Relaxed structures from a DFT study of Au on Si's site next to interstitial O in Si (Fd-3m)

They can include metastable forms, forms that only their symmetry keeps from distorting, and reference structures, such as a clean host or a free molecule. Many lattices were held, and may come from another functional. Learned potentials proposed many of the starting structures, and made any amorphous part.

A supercell with the defect (1 Au, 1 O and 215 Si atoms, net moment 1 μB), relaxed in HSE06:
217
Lattice="16.3327 0 0 0 0 16.3327 0 -16.3327 0" pbc="T T T"
Si 11.441 -4.751 0.591
Si 0.666 -15.687 0.705
Si 6.115 -15.638 0.673
Si 11.512 -15.602 0.662
Si 3.382 -12.939 0.682
Si 8.834 -12.906 0.671
Si 14.288 -12.93 0.68
Si 0.67 -10.199 0.681
Si 6.119 -10.221 0.675
Si 11.577 -10.2 0.678
Si 3.429 -7.507 0.677
Si 8.827 -7.498 0.674
Si 14.303 -7.454 0.679
Si 0.777 -4.796 0.684
Si 6.122 -4.764 0.674
Si 3.415 -2.042 0.679
Si 8.81 -2.022 0.662
Si 14.052 -2.042 0.681
Si 12.802 -6.104 1.905
Au 15.678 -3.26 1.896
Si 4.77 -14.272 2.041
Si 10.176 -14.256 2.042
Si 15.644 -14.297 2.042
Si 2.032 -11.567 2.043
Si 7.486 -11.557 2.041
Si 12.931 -11.566 2.04
Si 4.777 -8.864 2.043
Si 10.209 -8.844 2.036
Si 7.476 -6.128 2.037
Si 4.77 -3.405 2.042
Si 10.154 -3.385 2.023
Si 7.465 -0.664 2.038
Si 12.826 -0.614 2.047
Si 15.653 -8.832 2.054
Si 2.093 -6.155 2.051
Si 2.081 -0.673 2.059
Si 13.93 -4.437 3.077
Si 14.285 -15.665 3.395
Si 3.428 -15.633 3.41
Si 8.806 -15.614 3.396
Si 0.676 -12.935 3.403
Si 6.13 -12.918 3.402
Si 11.57 -12.926 3.401
Si 3.431 -10.241 3.402
Si 8.853 -10.205 3.401
Si 14.294 -10.205 3.401
Si 0.777 -7.565 3.413
Si 6.129 -7.495 3.404
Si 11.561 -7.462 3.391
Si 3.428 -4.773 3.412
Si 8.824 -4.758 3.398
Si 0.776 -2.045 3.432
Si 6.122 -2.036 3.402
Si 11.439 -1.951 3.39
O 15.097 -5.228 3.88
Si 12.944 -8.823 4.748
Si 12.801 -3.266 4.742
Si 15.677 -0.696 4.733
Si 2.042 -14.292 4.765
Si 7.471 -14.269 4.771
Si 12.931 -14.295 4.759
Si 4.776 -11.583 4.772
Si 10.216 -11.562 4.762
Si 15.653 -11.57 4.765
Si 2.101 -8.905 4.787
Si 7.493 -8.849 4.763
Si 4.779 -6.134 4.773
Si 10.196 -6.113 4.753
Si 2.091 -3.412 4.792
Si 7.475 -3.396 4.769
Si 4.771 -0.676 4.772
Si 10.132 -0.623 4.782
Si 15.873 -6.249 4.889
Si 0.677 -15.654 6.121
Si 11.567 -15.65 6.122
Si 6.126 -15.645 6.132
Si 3.404 -12.935 6.129
Si 8.854 -12.924 6.123
Si 14.29 -12.932 6.124
Si 0.692 -10.226 6.135
Si 6.136 -10.214 6.126
Si 11.577 -10.189 6.112
Si 3.427 -7.5 6.139
Si 8.849 -7.484 6.122
Si 14.323 -7.504 6.143
Si 6.129 -4.766 6.133
Si 11.563 -4.752 6.101
Si 3.427 -2.039 6.146
Si 8.829 -2.035 6.137
Si 14.304 -2.041 6.092
Si 0.78 -4.776 6.204
Si 4.759 -14.294 7.493
Si 10.212 -14.286 7.485
Si 15.653 -14.291 7.487
Si 2.047 -11.582 7.499
Si 7.493 -11.571 7.488
Si 12.934 -11.558 7.477
Si 4.782 -8.858 7.496
Si 15.67 -8.868 7.508
Si 10.213 -8.841 7.48
Si 2.103 -6.149 7.546
Si 7.493 -6.125 7.488
Si 12.945 -6.111 7.461
Si 4.776 -3.405 7.503
Si 10.21 -3.398 7.481
Si 15.654 -3.418 7.47
Si 2.038 -0.682 7.483
Si 7.477 -0.674 7.501
Si 12.941 -0.687 7.471
Si 14.29 -15.653 8.842
Si 8.85 -15.645 8.848
Si 6.125 -12.93 8.846
Si 11.573 -12.919 8.841
Si 8.852 -10.205 8.843
Si 11.579 -7.474 8.827
Si 8.854 -4.762 8.843
Si 14.294 -4.763 8.842
Si 0.67 -2.044 8.837
Si 11.577 -2.04 8.838
Si 3.393 -15.654 8.852
Si 0.682 -12.94 8.858
Si 3.408 -10.213 8.851
Si 14.297 -10.22 8.861
Si 0.692 -7.495 8.866
Si 6.135 -7.488 8.851
Si 3.432 -4.763 8.881
Si 6.119 -2.036 8.86
Si 2.034 -14.301 10.221
Si 7.482 -14.291 10.208
Si 12.931 -14.287 10.201
Si 4.764 -11.575 10.212
Si 10.208 -11.566 10.205
Si 15.652 -11.585 10.223
Si 2.047 -8.861 10.221
Si 7.493 -8.849 10.209
Si 12.932 -8.839 10.199
Si 4.777 -6.133 10.222
Si 10.218 -6.123 10.199
Si 15.651 -6.126 10.209
Si 2.032 -3.403 10.207
Si 7.486 -3.402 10.195
Si 12.932 -3.403 10.203
Si 4.747 -0.682 10.217
Si 10.213 -0.678 10.2
Si 15.649 -0.682 10.206
Si 8.834 -2.034 11.545
Si 0.672 -15.663 11.582
Si 6.114 -15.65 11.566
Si 11.567 -15.642 11.561
Si 3.397 -12.935 11.571
Si 8.843 -12.926 11.566
Si 14.289 -12.946 11.585
Si 0.68 -10.219 11.578
Si 6.125 -10.208 11.568
Si 11.572 -10.203 11.56
Si 3.405 -7.492 11.576
Si 8.856 -7.484 11.561
Si 14.29 -7.486 11.57
Si 0.674 -4.763 11.574
Si 6.131 -4.763 11.557
Si 11.57 -4.762 11.564
Si 3.383 -2.042 11.577
Si 14.288 -2.041 11.568
Si 4.753 -14.295 12.933
Si 10.205 -14.286 12.926
Si 2.035 -11.582 12.938
Si 7.482 -11.568 12.931
Si 12.93 -11.563 12.925
Si 4.76 -8.856 12.935
Si 10.212 -8.847 12.924
Si 15.651 -8.848 12.93
Si 2.042 -6.125 12.931
Si 7.471 -6.132 12.907
Si 12.931 -6.121 12.933
Si 4.769 -3.402 12.91
Si 10.176 -3.404 12.895
Si 15.643 -3.402 12.937
Si 7.479 -0.676 12.917
Si 12.921 -0.677 12.922
Si 15.641 -14.316 12.955
Si 2.02 -0.694 12.954
Si 11.511 -2.023 14.241
Si 3.39 -15.657 14.295
Si 14.281 -15.687 14.326
Si 8.83 -15.64 14.279
Si 0.672 -12.942 14.3
Si 6.114 -12.929 14.289
Si 11.57 -12.923 14.283
Si 3.393 -10.213 14.294
Si 8.85 -10.208 14.286
Si 14.29 -10.204 14.291
Si 0.676 -7.482 14.292
Si 6.126 -7.492 14.285
Si 11.567 -7.484 14.288
Si 3.427 -4.77 14.271
Si 8.806 -4.758 14.253
Si 14.285 -4.757 14.303
Si 0.667 -2.067 14.326
Si 6.114 -2.034 14.276
Si 7.479 -14.28 15.648
Si 12.922 -14.285 15.65
Si 10.214 -11.561 15.649
Si 7.476 -8.862 15.646
Si 4.77 -6.132 15.646
Si 10.133 -6.143 15.595
Si 2.08 -3.421 15.645
Si 7.465 -3.398 15.635
Si 12.827 -3.409 15.585
Si 4.763 -0.677 15.648
Si 10.181 -0.667 15.639
Si 2.019 -14.315 15.663
Si 4.747 -11.579 15.654
Si 15.648 -11.567 15.652
Si 2.038 -8.843 15.654
Si 12.94 -8.832 15.657
Si 15.676 -6.096 15.667
Si 15.615 -0.751 15.722
